Relaxed point defects in Er4RuOs (C2/c)

Each is one defect in a periodic cell, named by the atoms that it adds and removes. Nearby atoms may have rearranged, and its site needn't be the most stable one. Unless it was free, the lattice is the bulk crystal's, which may come from another functional.

One interstitial H atom (Er24HOs6Ru6), relaxed in r2SCAN with the lattice free:
37
Lattice="12.3067 0.0971 -5.1662 11.4448 6.44 -10.2736 -22.796 -0.1939 20.5308" pbc="T T T"
Er 13.337 5.652 -9.127
Ru 10.593 6.412 -8.988
Er 10.476 4.13 -7.181
Os 13.204 4.743 -6.464
Ru 8.822 6.358 -6.427
Er 7.136 4.143 -5.617
Os 7.05 1.759 -3.865
Er 9.827 5.62 -3.928
Er 4.349 5.649 -3.802
Er 9.767 2.298 -3.097
Er 7.021 4.153 -2.094
Er 3.616 0.831 -1.372
Ru 5.331 6.376 -1.306
Er 6.942 0.823 -1.248
Er 3.618 4.135 -0.507
Er 0.833 2.269 0.49
Os 3.557 1.782 1.269
Er 0.854 5.576 1.345
Er 0.093 0.708 3.775
Os -2.533 4.567 3.842
Er 0.264 4.015 4.665
Er -2.676 2.221 5.589
Er -5.984 5.533 6.328
Ru -4.359 -0.013 6.403
Er -2.655 5.516 6.456
Er -6.042 2.218 7.201
Er -8.798 4.043 8.245
Er -3.354 0.723 8.881
Er -8.884 0.702 9.031
Os -6.075 4.597 8.951
H -9.709 3.46 10.293
Er -6.151 2.215 10.718
Ru -7.867 0.005 11.513
Os -12.323 1.543 11.598
Er -9.591 2.215 12.239
Ru -9.605 -0.012 14.055
Er -12.347 0.595 14.202

One Os vacancy (Er32Os7Ru8), relaxed in r2SCAN:
47
Lattice="7.8914 6.3311 -5.1369 -15.7829 0 10.2738 17.6285 0 -0.0426" pbc="T T T"
Er 9.785 5.542 -3.93
Er 18.559 5.579 -3.948
Ru 7.02 6.286 -3.855
Er 21.884 5.542 -3.824
Er 13.111 5.579 -3.805
Er 15.771 4.071 -2.105
Er 6.914 4.16 -2.015
Os 9.647 4.599 -1.32
Os 18.467 4.659 -1.313
Ru 5.282 6.303 -1.278
Er 3.586 4.067 -0.502
Er 12.371 4.079 -0.531
Er 0.807 2.214 0.478
Er 9.619 2.26 0.48
Er 15.046 5.432 1.133
Os 12.365 1.706 1.229
Er 6.285 5.574 1.219
Ru 7.943 0.046 1.26
Os 3.522 1.706 1.291
Er 9.601 5.574 1.301
Er 0.84 5.432 1.387
Er 6.267 2.26 2.04
Er -2.549 2.214 2.085
Er 12.301 4.067 3.023
Er 3.515 4.079 3.051
Ru 6.232 0.024 3.849
Er 0.144 0.797 3.762
Er 8.909 0.765 3.751
Os 6.239 4.599 3.84
Os -2.581 4.659 3.833
Ru 10.605 6.303 3.799
Er -5.384 0.763 3.9
Er 3.436 0.773 3.903
Er 8.973 4.16 4.536
Er 0.115 4.071 4.626
Er 6.076 2.245 5.565
Er -2.669 2.256 5.617
Ru -4.392 0.052 6.389
Ru 4.496 0.052 6.405
Os 0.052 1.706 6.397
Er -5.973 2.245 7.229
Er 2.772 2.256 7.177
Ru -6.129 0.024 8.945
Er -12.141 0.763 8.937
Er -3.333 0.773 8.891
Er -8.805 0.765 9.043
Er -0.041 0.797 9.032
